Relaxed structures from a DFT study of the (115)[1-10] symmetric tilt grain boundary in C11b WSi2

They can include metastable forms and reference structures, such as a clean host or a free molecule. Learned potentials proposed many of the starting structures, and made any amorphous part.

One form of the boundary (76 Si and 38 W atoms), relaxed in r2SCAN:
114
Lattice="4.5419 0 0 2.2709 13.7778 0 0 0 25.0134" pbc="T T T"
Si 4.54 5.199 0.049
W 4.54 7.817 0.152
Si 4.542 10.474 0.347
Si 4.545 13.066 0.611
W 2.277 1.872 0.984
Si 2.263 4.441 1.173
Si 2.269 7.101 1.251
W 2.27 9.71 1.379
Si 2.278 12.341 1.681
Si 4.549 1.132 2.01
W 4.532 3.736 2.303
Si 4.535 6.329 2.333
Si 4.544 8.967 2.415
W 4.545 11.554 2.655
Si 2.286 0.319 3.153
Si 2.252 2.998 3.42
W 2.26 5.594 3.534
Si 2.264 8.232 3.521
Si 2.296 10.874 3.718
W 2.324 13.438 4.073
Si 4.505 2.144 4.499
W 4.533 7.528 4.498
Si 4.528 4.982 4.579
Si 4.493 10.035 4.651
W 2.198 1.638 5.821
Si 2.241 4.222 5.821
Si 2.256 6.842 5.821
W 2.245 9.385 5.821
Si 6.139 11.805 5.821
Si 4.092 12.861 5.821
Si 4.493 10.035 6.992
Si 4.505 2.144 7.144
Si 4.528 4.982 7.064
W 4.533 7.528 7.145
W 2.324 13.438 7.57
Si 2.296 10.874 7.925
W 2.26 5.594 8.109
Si 2.264 8.232 8.122
Si 2.252 2.998 8.223
Si 2.286 0.319 8.489
W 4.545 11.554 8.988
Si 4.544 8.967 9.228
W 4.532 3.736 9.34
Si 4.535 6.329 9.31
Si 4.549 1.132 9.633
Si 2.278 12.341 9.962
W 2.27 9.71 10.264
Si 2.269 7.101 10.392
Si 2.263 4.441 10.47
W 2.277 1.872 10.659
Si 4.545 13.066 11.032
Si 4.542 10.474 11.296
W 4.54 7.817 11.491
Si 4.54 5.199 11.594
Si 4.543 2.58 11.757
W 0 0 12.075
Si 2.27 11.197 12.392
Si 2.273 8.579 12.555
W 2.272 5.96 12.659
Si 2.27 3.304 12.854
Si 2.268 0.712 13.117
W 4.536 11.906 13.49
Si 4.55 9.336 13.679
Si 4.544 6.677 13.758
W 4.542 4.068 13.886
Si 4.535 1.436 14.188
Si 2.264 12.645 14.517
Si 2.278 7.449 14.84
W 2.281 10.042 14.81
Si 2.269 4.811 14.922
W 2.268 2.224 15.162
Si 4.527 13.459 15.66
Si 4.561 10.779 15.927
Si 4.549 5.546 16.028
W 4.552 8.184 16.04
Si 4.517 2.904 16.224
W 4.489 0.34 16.579
W 2.28 6.249 17.005
Si 2.307 11.634 17.005
Si 2.285 8.796 17.086
Si 2.32 3.743 17.157
Si 2.721 0.917 18.328
Si 0.674 1.973 18.328
W 4.567 4.393 18.328
Si 4.557 6.936 18.328
Si 4.572 9.556 18.328
W 4.614 12.14 18.328
Si 2.32 3.743 19.499
Si 2.285 8.796 19.57
W 2.28 6.249 19.652
Si 2.307 11.634 19.651
W 4.489 0.34 20.077
Si 4.517 2.904 20.432
Si 4.549 5.546 20.629
W 4.552 8.184 20.616
Si 4.561 10.779 20.73
Si 4.527 13.459 20.996
W 2.268 2.224 21.494
Si 2.269 4.811 21.734
Si 2.278 7.449 21.817
W 2.281 10.042 21.846
Si 2.264 12.645 22.14
Si 4.535 1.436 22.469
W 4.542 4.068 22.77
Si 4.544 6.677 22.899
Si 4.55 9.336 22.977
W 4.536 11.906 23.166
Si 2.268 0.712 23.539
Si 2.27 3.304 23.802
W 2.272 5.96 23.997
Si 2.273 8.579 24.101
Si 2.27 11.197 24.264
W 0 0 24.581
Si 4.543 2.58 24.899

One form of the boundary (76 Si and 38 W atoms), relaxed in r2SCAN:
114
Lattice="4.5419 0 0 2.2709 13.7778 0 0 0 24.9309" pbc="T T T"
W 2.476 11.768 0.165
Si 0.211 0.587 0.474
Si 4.72 3.186 0.713
W 4.692 5.815 0.905
Si 4.698 8.401 1.052
Si 4.74 11.048 1.226
W 4.761 13.64 1.489
Si 2.46 2.442 1.816
Si 2.419 5.042 1.973
W 2.41 7.67 2.158
Si 2.461 10.309 2.295
Si 2.505 12.943 2.588
W 4.757 1.719 2.953
Si 4.679 4.304 3.102
Si 4.66 6.942 3.228
W 4.701 9.531 3.367
Si 4.795 12.179 3.601
Si 2.523 0.975 3.982
W 2.415 3.614 4.086
Si 2.353 6.126 4.279
Si 2.416 8.874 4.353
W 2.536 11.413 4.589
Si 0.369 0.179 5.142
Si 4.578 2.91 5.428
W 4.563 5.57 5.494
Si 4.56 8.103 5.524
Si 4.947 10.635 5.635
W 4.996 13.102 5.983
Si 2.229 9.094 6.646
Si 2.225 6.151 6.735
W 2.149 3.653 6.892
Si 3.322 11.585 7.035
Si 1.922 1.219 7.079
W 4.467 9.365 7.736
Si 4.463 6.886 7.784
Si 4.416 4.286 7.896
W 4.266 1.706 8.092
Si 6.488 12.887 8.394
Si 2.091 10.23 8.772
W 2.177 7.623 8.87
Si 2.135 5.028 9.037
Si 2.03 2.446 9.193
W 4.276 13.589 9.376
Si 4.364 10.996 9.728
Si 4.424 8.331 10.011
W 4.403 5.759 10.123
Si 4.341 3.147 10.275
Si 4.306 0.541 10.478
W 2.083 11.726 10.802
Si 2.127 9.113 11.059
Si 2.128 6.489 11.189
W 2.091 3.881 11.369
Si 2.054 1.256 11.568
Si 4.342 12.46 11.821
W 4.377 9.855 12.11
Si 4.395 7.243 12.299
Si 4.371 4.612 12.431
W 4.336 2.009 12.63
Si 6.602 13.19 12.94
Si 2.093 10.592 13.178
W 2.121 7.963 13.37
Si 2.115 5.377 13.517
Si 2.073 2.73 13.692
W 2.052 0.138 13.955
Si 4.352 11.336 14.281
Si 4.394 8.736 14.438
W 4.403 6.108 14.623
Si 4.352 3.469 14.76
Si 4.308 0.835 15.053
W 2.056 12.058 15.418
Si 2.134 9.473 15.568
Si 2.152 6.836 15.693
W 2.112 4.247 15.832
Si 2.018 1.598 16.067
Si 4.289 12.803 16.448
W 4.398 10.164 16.552
Si 4.46 7.652 16.745
Si 4.397 4.904 16.819
W 4.277 2.365 17.054
Si 6.444 13.598 17.608
Si 2.235 10.868 17.893
Si 2.253 5.675 17.989
W 2.25 8.208 17.96
Si 1.866 3.143 18.1
W 1.817 0.676 18.449
Si 4.584 4.683 19.112
Si 4.588 7.627 19.201
W 4.663 10.125 19.358
Si 3.491 2.193 19.501
Si 4.89 12.559 19.545
W 2.346 4.413 20.202
Si 2.35 6.892 20.25
Si 2.396 9.492 20.361
W 2.547 12.072 20.558
Si 0.325 0.891 20.859
Si 4.722 3.548 21.238
W 4.636 6.155 21.335
Si 4.678 8.75 21.503
Si 4.783 11.332 21.658
W 2.537 0.189 21.842
Si 2.448 2.782 22.194
Si 2.389 5.446 22.477
W 2.41 8.018 22.588
Si 2.472 10.63 22.74
Si 2.507 13.237 22.943
W 4.73 2.052 23.268
Si 4.686 4.665 23.524
Si 4.685 7.289 23.654
W 4.722 9.897 23.834
Si 4.759 12.521 24.033
Si 2.471 1.318 24.286
W 2.435 3.923 24.576
Si 2.418 6.535 24.765
Si 2.442 9.165 24.896

One form of the boundary (76 Si and 38 W atoms), relaxed in r2SCAN:
114
Lattice="4.5419 0 0 2.2709 13.7778 0 0 0 25.2262" pbc="T T T"
W 1.707 8.874 0.035
Si 6.231 11.488 0.253
Si 3.937 0.318 0.462
W 3.946 2.93 0.688
Si 3.961 5.521 0.94
Si 3.981 8.134 1.111
W 3.969 10.741 1.282
Si 3.934 13.368 1.55
Si 1.654 2.203 1.78
W 1.684 4.794 2.026
Si 1.718 7.379 2.189
Si 1.723 10.045 2.385
W 6.211 12.619 2.618
Si 3.892 1.434 2.848
Si 3.942 4.04 3.092
W 3.996 6.653 3.308
Si 4.044 9.294 3.426
Si 3.957 11.865 3.611
W 1.607 0.664 3.847
Si 1.677 3.219 4.231
Si 1.72 5.941 4.373
W 1.784 8.546 4.449
Si 6.258 11.181 4.87
Si 3.738 0.017 5.07
W 3.9 2.527 5.183
Si 4.473 4.912 5.578
Si 4.253 7.94 5.559
W 4.025 10.428 5.718
Si 3.591 12.916 5.858
Si 2.443 8.918 6.835
W 2.824 6.446 6.863
Si 2.697 3.767 7.016
Si 3.266 1.17 7.282
W 5.243 12.422 7.542
Si 5.09 7.067 7.935
Si 5.107 9.891 7.866
W 5.063 4.544 8.104
Si 0.653 1.968 8.35
Si 2.949 13.151 8.466
W 2.842 10.49 8.814
Si 2.848 7.876 9.054
Si 2.799 5.278 9.184
W 2.857 2.67 9.426
Si 2.885 0.08 9.66
Si 5.157 11.277 9.888
W 5.116 8.622 10.086
Si 5.097 6.02 10.288
Si 0.573 3.409 10.47
W 0.606 0.811 10.723
Si 2.87 12.004 10.937
Si 2.853 9.387 11.147
W 2.835 6.765 11.387
Si 2.84 4.167 11.567
Si 2.864 1.546 11.782
W 5.146 12.719 12.019
Si 5.131 10.121 12.252
Si 5.112 7.507 12.447
W 5.106 4.904 12.648
Si 0.582 2.289 12.866
Si 2.876 13.459 13.075
W 2.867 10.848 13.301
Si 2.852 8.257 13.553
Si 2.831 5.644 13.724
W 2.844 3.037 13.895
Si 2.879 0.41 14.164
Si 5.159 11.574 14.393
W 5.128 8.983 14.639
Si 5.095 6.399 14.802
Si 5.09 3.733 14.998
W 0.602 1.158 15.231
Si 2.921 12.343 15.461
Si 2.871 9.738 15.706
W 2.817 7.125 15.921
Si 2.769 4.484 16.04
Si 2.856 1.913 16.224
W 5.206 13.114 16.461
Si 5.135 10.558 16.844
Si 5.093 7.837 16.986
W 5.029 5.231 17.062
Si 0.555 2.596 17.483
Si 3.075 13.761 17.683
W 2.913 11.25 17.796
Si 2.559 5.838 18.172
Si 2.339 8.866 18.191
W 2.788 3.349 18.331
Si 3.221 0.862 18.471
Si 4.37 4.859 19.449
W 3.988 7.332 19.476
Si 4.116 10.011 19.629
Si 3.547 12.608 19.895
W 1.57 1.356 20.155
Si 1.706 3.887 20.479
Si 1.722 6.711 20.548
W 1.75 9.234 20.717
Si 6.16 11.81 20.963
Si 3.864 0.626 21.079
W 3.971 3.287 21.427
Si 3.965 5.902 21.667
Si 4.014 8.5 21.797
W 3.956 11.108 22.039
Si 3.928 13.698 22.273
Si 1.656 2.501 22.502
W 1.697 5.156 22.699
Si 1.716 7.758 22.901
Si 6.24 10.369 23.083
W 6.207 12.967 23.337
Si 3.942 1.774 23.551
Si 3.96 4.391 23.76
W 3.978 7.013 24
Si 3.973 9.611 24.181
Si 3.949 12.232 24.395
W 1.667 1.058 24.632
Si 1.681 3.657 24.865
Si 1.701 6.27 25.06

One form of the boundary (148 Si and 74 W atoms), relaxed in r2SCAN:
222
Lattice="9.0838 0 0 2.2709 13.7778 0 0 0 24.7758" pbc="T T T"
Si 4.539 10.523 0.126
Si 9.087 10.522 0.125
Si 4.539 13.102 0.397
Si 9.086 13.102 0.397
W 2.272 1.913 0.755
W 6.812 1.913 0.755
Si 2.272 4.473 0.921
Si 6.812 4.474 0.922
Si 2.271 7.141 1.015
Si 6.812 7.145 1.016
W 2.271 9.758 1.163
W 6.813 9.766 1.157
Si 2.271 12.372 1.506
Si 6.813 12.375 1.507
Si 4.542 1.144 1.817
Si 9.084 1.146 1.796
W 4.542 3.761 2.063
W 9.084 3.764 2.061
Si 4.543 6.352 2.074
Si 9.082 6.354 2.072
Si 4.543 9.036 2.193
Si 9.082 9.037 2.192
W 4.538 11.62 2.483
W 9.088 11.62 2.482
Si 2.275 0.391 2.92
Si 6.808 0.392 2.92
Si 2.276 3.015 3.15
Si 6.808 3.017 3.15
W 2.275 5.622 3.262
W 6.809 5.624 3.264
Si 2.271 8.266 3.255
Si 6.812 8.278 3.259
Si 2.271 10.942 3.645
Si 6.813 10.966 3.677
W 2.271 13.493 3.926
W 6.813 13.455 3.88
Si 9.084 2.213 4.24
W 4.552 7.54 4.25
W 9.073 7.543 4.246
Si 4.542 2.159 4.308
Si 4.541 4.995 4.324
Si 9.084 5.012 4.317
Si 4.539 10.103 4.442
Si 9.086 10.103 4.442
Si 4.472 12.745 5.146
Si 9.153 12.746 5.145
W 2.235 1.622 5.509
W 6.849 1.623 5.51
Si 2.274 4.193 5.526
Si 6.81 4.194 5.528
Si 2.272 6.832 5.539
Si 6.812 6.831 5.545
W 2.271 9.274 5.54
W 6.812 9.304 5.552
Si 4.562 10.108 6.658
Si 9.062 10.113 6.658
Si 9.084 2.122 6.819
Si 4.541 4.944 6.767
Si 9.084 4.967 6.757
W 4.545 7.483 6.828
W 9.081 7.492 6.828
Si 4.542 1.835 6.879
W 2.271 13.396 7.074
Si 2.271 10.894 7.461
Si 6.812 10.939 7.508
W 2.271 5.579 7.807
W 6.812 5.577 7.807
Si 2.271 8.22 7.812
Si 6.812 8.233 7.817
Si 2.288 2.952 7.881
Si 6.796 2.953 7.881
Si 2.28 0.25 8.067
Si 6.804 0.251 8.066
W 4.544 11.521 8.667
W 9.081 11.523 8.667
Si 4.546 8.96 8.881
Si 9.079 8.963 8.88
W 4.541 3.675 9.005
W 9.084 3.693 8.998
Si 4.544 6.276 9.003
Si 9.082 6.287 9
Si 9.084 1.061 9.223
Si 4.542 1.056 9.268
Si 2.271 12.321 9.559
Si 6.813 12.271 9.573
W 2.271 9.691 9.914
W 6.813 9.666 9.933
Si 2.264 4.401 10.138
Si 6.819 4.399 10.139
Si 2.272 7.073 10.054
Si 6.811 7.067 10.057
W 2.274 1.827 10.303
W 6.809 1.827 10.303
Si 4.533 13.032 10.681
Si 9.092 13.032 10.682
Si 4.543 10.445 10.955
Si 9.083 10.446 10.954
W 4.539 7.781 11.147
W 9.087 7.781 11.146
Si 4.541 5.147 11.26
Si 9.084 5.15 11.262
Si 4.542 2.532 11.409
Si 9.084 2.53 11.409
W 2.271 13.749 11.738
W 6.813 13.749 11.705
Si 2.271 11.181 12.029
Si 6.812 11.185 12.028
Si 2.271 8.554 12.194
Si 6.813 8.551 12.205
W 2.272 5.915 12.316
W 6.812 5.914 12.316
Si 2.267 3.256 12.513
Si 6.816 3.255 12.514
Si 2.269 0.675 12.785
Si 6.815 0.676 12.785
W 4.543 11.865 13.143
W 9.083 11.865 13.142
Si 4.542 9.304 13.31
Si 9.083 9.305 13.309
Si 4.543 6.632 13.404
Si 9.083 6.637 13.402
W 4.542 4.012 13.545
W 9.083 4.02 13.551
Si 4.542 1.402 13.895
Si 9.084 1.406 13.894
Si 2.271 12.632 14.184
Si 6.813 12.634 14.205
W 2.271 10.014 14.449
Si 2.272 7.424 14.459
Si 6.812 7.426 14.462
W 6.813 10.017 14.451
Si 2.273 4.741 14.579
Si 6.811 4.742 14.581
W 2.267 2.158 14.87
W 6.817 2.158 14.871
Si 4.546 13.386 15.308
Si 9.079 13.386 15.308
Si 4.547 10.761 15.538
Si 9.079 10.763 15.538
Si 4.542 5.499 15.646
Si 9.084 5.512 15.642
W 4.546 8.153 15.651
W 9.08 8.156 15.65
Si 9.084 2.835 16.033
Si 4.542 2.812 16.065
W 4.542 0.323 16.268
W 9.084 0.285 16.314
W 2.282 6.234 16.633
W 6.803 6.237 16.637
Si 2.271 11.565 16.628
Si 2.271 8.766 16.705
Si 6.813 8.783 16.712
Si 6.813 11.618 16.696
Si 2.268 3.674 16.829
Si 6.815 3.675 16.83
Si 2.201 1.032 17.533
Si 6.883 1.033 17.533
W 4.542 4.474 17.939
W 9.084 4.503 17.928
Si 4.543 6.947 17.933
Si 9.083 6.945 17.927
Si 4.545 9.584 17.915
Si 9.081 9.584 17.914
W 4.505 12.155 17.898
W 9.12 12.156 17.897
Si 2.292 3.665 19.046
Si 6.792 3.67 19.046
Si 2.27 8.811 19.145
W 2.274 6.286 19.216
W 6.81 6.295 19.216
Si 6.814 8.834 19.155
Si 2.271 11.655 19.207
Si 6.813 11.943 19.267
W 9.084 0.382 19.461
Si 9.084 2.883 19.849
Si 4.543 2.839 19.896
Si 4.542 5.545 20.205
Si 9.084 5.558 20.2
W 4.542 8.2 20.195
W 9.084 8.199 20.195
Si 4.559 10.824 20.269
Si 9.067 10.826 20.269
Si 4.551 13.527 20.454
Si 9.075 13.527 20.455
W 2.274 2.255 21.055
W 6.811 2.256 21.055
Si 2.276 4.814 21.268
Si 6.808 4.818 21.269
Si 2.273 7.491 21.388
Si 6.811 7.502 21.391
W 2.271 10.084 21.386
W 6.813 10.103 21.393
Si 2.271 12.717 21.61
Si 6.813 12.722 21.656
Si 9.084 1.457 21.946
Si 4.542 1.507 21.961
W 4.542 4.112 22.321
W 9.084 4.086 22.302
Si 4.543 6.71 22.445
Si 9.083 6.705 22.442
Si 4.536 9.379 22.527
Si 9.09 9.377 22.526
W 4.546 11.951 22.691
W 9.08 11.951 22.691
Si 2.263 0.746 23.07
Si 6.822 0.746 23.069
Si 2.272 3.332 23.342
Si 6.812 3.333 23.343
W 2.268 5.997 23.534
W 6.816 5.996 23.535
Si 2.271 8.628 23.65
Si 6.813 8.63 23.647
Si 2.271 11.248 23.796
Si 6.813 11.246 23.797
W 4.542 0.029 24.093
W 9.084 0.029 24.126
Si 4.542 2.593 24.416
Si 9.084 2.597 24.417
Si 4.542 5.227 24.593
Si 9.084 5.224 24.582
W 4.543 7.864 24.704
W 9.083 7.863 24.704

The cleaved cell (76 Si and 38 W atoms), relaxed in r2SCAN:
114
Lattice="4.5419 0 0 2.2709 13.7778 0 0 0 38.0134" pbc="T T F"
Si 4.474 13.177 6.345
Si 4.468 4.717 6.847
W 4.478 7.285 6.905
Si 4.181 2.25 7.027
W 6.752 13.418 7.372
Si 2.212 8.326 7.52
Si 2.206 10.747 7.563
W 2.216 5.693 7.931
Si 2.199 3.124 8.074
Si 2.199 0.45 8.42
W 4.478 11.6 8.634
Si 4.484 9.043 8.68
Si 4.488 6.353 9.092
W 4.497 3.753 9.252
Si 4.481 1.166 9.418
Si 2.206 12.313 9.673
W 2.213 9.738 9.942
Si 2.22 7.171 10.044
Si 2.219 4.519 10.241
W 2.208 1.886 10.51
Si 4.477 13.056 10.759
Si 4.483 10.461 10.969
W 4.493 7.869 11.193
Si 4.492 5.243 11.361
Si 4.484 2.605 11.575
W 4.472 0.005 11.831
Si 2.211 11.213 12.103
Si 2.224 8.622 12.248
W 2.226 6.024 12.406
Si 2.21 3.351 12.63
Si 2.197 0.729 12.885
W 4.474 11.934 13.226
Si 4.502 9.38 13.387
Si 4.501 6.748 13.471
W 4.484 4.118 13.656
Si 4.464 1.457 13.955
Si 2.197 12.679 14.267
Si 2.242 7.505 14.561
W 2.237 10.085 14.552
Si 2.218 4.87 14.654
W 2.194 2.258 14.927
Si 4.415 13.499 15.436
Si 4.52 10.817 15.653
Si 4.518 5.605 15.757
W 4.524 8.227 15.767
Si 4.422 2.947 15.943
W 4.384 0.363 16.378
W 2.259 6.306 16.741
Si 2.265 11.659 16.745
Si 2.262 8.847 16.817
Si 2.286 3.806 16.878
Si 0.698 2.047 17.948
W 4.567 4.439 18.05
Si 4.563 6.975 18.055
Si 4.567 9.582 18.068
W 4.585 12.152 18.099
Si 2.599 0.931 18.513
Si 2.373 3.756 19.198
Si 2.317 8.809 19.301
W 2.314 6.267 19.37
Si 2.344 11.597 19.366
W 0.152 0.321 19.743
Si 4.613 2.93 20.127
Si 4.596 5.565 20.35
W 4.596 8.19 20.355
Si 4.61 10.763 20.479
Si 4.672 13.387 20.761
W 2.369 2.172 21.121
Si 2.339 4.817 21.437
Si 2.335 7.455 21.553
W 2.343 10.04 21.584
Si 2.376 12.617 21.859
Si 4.634 1.422 22.147
W 4.623 4.057 22.44
Si 4.611 6.69 22.638
Si 4.617 9.321 22.739
W 4.636 11.875 22.907
Si 2.366 0.687 23.229
Si 2.355 3.297 23.461
W 2.344 5.964 23.689
Si 2.346 8.572 23.875
Si 2.359 11.165 24.033
W 2.365 13.73 24.271
Si 4.628 2.565 24.549
Si 4.617 5.204 24.758
W 4.618 7.832 24.926
Si 4.625 10.414 25.146
Si 4.634 13.003 25.343
W 2.358 1.83 25.568
Si 2.352 4.433 25.809
Si 2.349 7.083 26.021
W 2.353 9.681 26.206
Si 2.364 12.273 26.475
Si 4.634 1.103 26.673
W 4.617 3.713 26.882
Si 4.612 6.324 27.103
Si 4.619 8.964 27.344
W 4.633 11.524 27.493
Si 2.368 0.354 27.712
Si 2.358 2.978 27.949
W 2.349 5.576 28.117
Si 2.317 8.166 28.369
Si 2.373 10.847 28.694
W 2.371 13.442 28.757
Si 4.618 2.254 29.133
Si 4.599 4.919 29.273
W 4.57 7.449 29.429
Si 4.664 10.295 29.804
W 2.352 1.488 29.923
Si 4.652 12.727 29.897
Si 2.057 4.018 30.319
Si 2.16 6.492 30.509
W 2.435 9.112 30.634
Si 4.706 8.894 31.668

The cleaved cell (76 Si and 38 W atoms, net moment 0.4 μB), relaxed in r2SCAN:
114
Lattice="4.5419 0 0 2.2709 13.7778 0 0 0 38.0134" pbc="T T F"
Si 5.14 6.877 6.554
Si 4.245 9.004 6.635
Si 4.533 0.685 7.245
Si 2.413 11.904 7.465
Si 2.478 3.833 7.74
W 2.651 6.273 7.767
W 2.073 9.323 7.776
W 2.235 1.479 8.38
Si 4.472 12.749 8.486
Si 4.413 10.189 8.745
Si 4.549 4.989 9.075
W 4.552 7.553 9.052
Si 4.521 2.352 9.189
W 6.735 13.425 9.678
Si 2.171 10.891 9.825
Si 2.252 8.279 10.023
W 2.246 5.678 10.268
Si 2.239 3.025 10.402
Si 2.207 0.43 10.664
W 4.462 11.602 10.973
Si 4.5 9.044 11.146
Si 4.532 6.407 11.33
W 4.513 3.822 11.472
Si 4.488 1.194 11.725
Si 2.197 12.347 12.003
W 2.23 9.755 12.253
Si 2.242 7.176 12.404
Si 2.242 4.505 12.585
W 2.222 1.925 12.819
Si 4.478 13.102 13.086
Si 4.493 10.507 13.309
W 4.506 7.911 13.513
Si 4.509 5.288 13.651
Si 4.496 2.65 13.848
W 4.48 0.042 14.145
Si 2.22 11.255 14.42
Si 2.238 8.653 14.57
W 2.242 6.045 14.723
Si 2.224 3.371 14.942
Si 2.205 0.771 15.195
W 4.485 11.966 15.547
Si 4.513 9.406 15.706
Si 4.516 6.762 15.789
W 4.499 4.147 15.959
Si 4.474 1.49 16.265
Si 2.207 12.713 16.583
Si 2.254 7.531 16.872
W 2.247 10.113 16.862
Si 2.232 4.892 16.968
W 2.205 2.288 17.238
Si 4.426 13.531 17.748
Si 4.531 10.846 17.969
Si 4.531 5.629 18.068
W 4.539 8.255 18.082
Si 4.435 2.979 18.251
W 4.395 0.395 18.691
W 2.272 6.334 19.053
Si 2.276 8.874 19.127
Si 2.274 11.691 19.059
Si 2.299 3.832 19.196
Si 0.708 2.08 20.26
W 4.578 4.469 20.363
Si 4.575 7.003 20.365
Si 4.578 9.61 20.375
W 4.59 12.185 20.404
Si 2.607 0.97 20.837
Si 2.387 3.786 21.516
Si 2.329 8.831 21.605
W 2.327 6.293 21.681
Si 2.353 11.632 21.673
W 0.166 0.355 22.053
Si 4.626 2.964 22.446
Si 4.609 5.594 22.667
W 4.608 8.218 22.659
Si 4.62 10.794 22.78
Si 4.683 13.423 23.071
W 2.382 2.205 23.431
Si 2.352 4.844 23.762
Si 2.347 7.479 23.862
W 2.353 10.069 23.877
Si 2.385 12.661 24.168
Si 4.646 1.461 24.464
W 4.636 4.085 24.768
Si 4.624 6.707 24.958
Si 4.627 9.351 25.036
W 4.644 11.906 25.207
Si 2.376 0.729 25.551
Si 2.367 3.321 25.793
W 2.359 5.991 26.011
Si 2.355 8.58 26.15
Si 2.367 11.18 26.301
W 2.374 13.754 26.562
Si 4.639 2.591 26.895
Si 4.631 5.221 27.104
W 4.631 7.855 27.229
Si 4.636 10.459 27.45
Si 4.642 13.071 27.676
W 2.37 1.866 27.898
Si 2.363 4.467 28.176
Si 2.358 7.131 28.37
W 2.357 9.694 28.451
Si 2.371 12.276 28.649
Si 4.643 1.173 29.109
W 4.636 3.767 29.223
Si 4.641 6.43 29.389
Si 4.646 9.077 29.653
W 4.642 11.6 29.774
Si 2.373 0.45 30.256
Si 2.365 2.894 30.276
W 2.36 5.619 30.435
Si 2.663 8.21 30.718
Si 2.389 10.654 30.859
W 2.377 13.195 30.858
Si 4.638 5.352 31.459

The cleaved cell (76 Si and 38 W atoms), relaxed in r2SCAN under constraints:
114
Lattice="4.5419 0 0 2.2709 13.7778 0 0 0 38.0134" pbc="T T F"
Si 4.535 13.129 6.33
Si 4.517 4.686 6.822
W 4.533 7.257 6.91
Si 4.236 2.212 7.002
W 2.271 13.37 7.357
Si 2.268 8.297 7.532
Si 2.267 10.708 7.577
W 2.268 5.669 7.917
Si 2.257 3.093 8.046
Si 2.259 0.404 8.402
W 4.539 11.559 8.638
Si 4.538 9.004 8.701
Si 4.541 6.322 9.092
W 4.554 3.722 9.224
Si 4.542 1.133 9.39
Si 2.268 12.278 9.672
W 2.269 9.704 9.961
Si 2.272 7.139 10.053
Si 2.274 4.484 10.219
W 2.269 1.852 10.476
Si 4.541 13.023 10.75
Si 4.54 10.425 10.985
W 4.543 7.828 11.206
Si 4.544 5.205 11.346
Si 4.545 2.577 11.542
W 0 0 11.809
Si 2.27 11.197 12.127
Si 2.273 8.579 12.29
W 2.272 5.96 12.393
Si 2.27 3.304 12.588
Si 2.268 0.712 12.852
W 4.536 11.906 13.225
Si 4.55 9.336 13.414
Si 4.544 6.677 13.492
W 4.542 4.068 13.62
Si 4.535 1.436 13.922
Si 2.264 12.645 14.251
W 2.281 10.042 14.544
Si 2.278 7.449 14.574
Si 2.269 4.811 14.656
W 2.268 2.224 14.896
Si 4.527 13.459 15.394
Si 4.561 10.779 15.661
Si 4.549 5.546 15.762
W 4.552 8.184 15.775
Si 4.517 2.904 15.959
W 4.489 0.34 16.314
W 2.28 6.249 16.739
Si 2.307 11.634 16.74
Si 2.285 8.796 16.82
Si 2.32 3.743 16.892
Si 2.721 0.917 18.062
Si 0.674 1.973 18.062
W 4.567 4.393 18.062
Si 4.557 6.936 18.062
Si 4.572 9.556 18.062
W 4.614 12.14 18.062
Si 2.32 3.743 19.233
Si 2.285 8.796 19.305
W 2.28 6.249 19.386
Si 2.307 11.634 19.385
W 4.489 0.34 19.811
Si 4.517 2.904 20.166
Si 4.549 5.546 20.363
W 4.552 8.184 20.35
Si 4.561 10.779 20.464
Si 4.527 13.459 20.73
W 2.268 2.224 21.229
Si 2.269 4.811 21.469
Si 2.278 7.449 21.551
W 2.281 10.042 21.581
Si 2.264 12.645 21.874
Si 4.535 1.436 22.203
W 4.542 4.068 22.505
Si 4.544 6.677 22.633
Si 4.55 9.336 22.711
W 4.536 11.906 22.9
Si 2.268 0.712 23.273
Si 2.27 3.304 23.537
W 2.272 5.96 23.732
Si 2.273 8.579 23.835
Si 2.27 11.197 23.998
W 0 0 24.316
Si 4.543 2.588 24.599
Si 4.541 5.222 24.794
W 4.542 7.849 24.925
Si 4.54 10.434 25.135
Si 4.543 13.024 25.364
W 2.273 1.851 25.631
Si 2.273 4.455 25.853
Si 2.271 7.11 26.031
W 2.27 9.702 26.2
Si 2.276 12.293 26.487
Si 4.548 1.119 26.713
W 4.536 3.737 26.931
Si 4.532 6.349 27.122
Si 4.536 8.984 27.339
W 4.547 11.541 27.504
Si 2.283 0.371 27.749
Si 2.275 2.996 27.993
W 2.268 5.603 28.149
Si 2.233 8.192 28.375
Si 2.288 10.863 28.697
W 2.286 13.452 28.792
Si 4.534 2.267 29.173
Si 4.518 4.948 29.301
W 4.486 7.481 29.441
Si 4.579 10.302 29.803
Si 4.569 12.737 29.917
W 2.267 1.505 29.965
Si 1.959 4.044 30.36
Si 2.069 6.522 30.536
W 2.353 9.132 30.645
Si 4.623 8.923 31.683
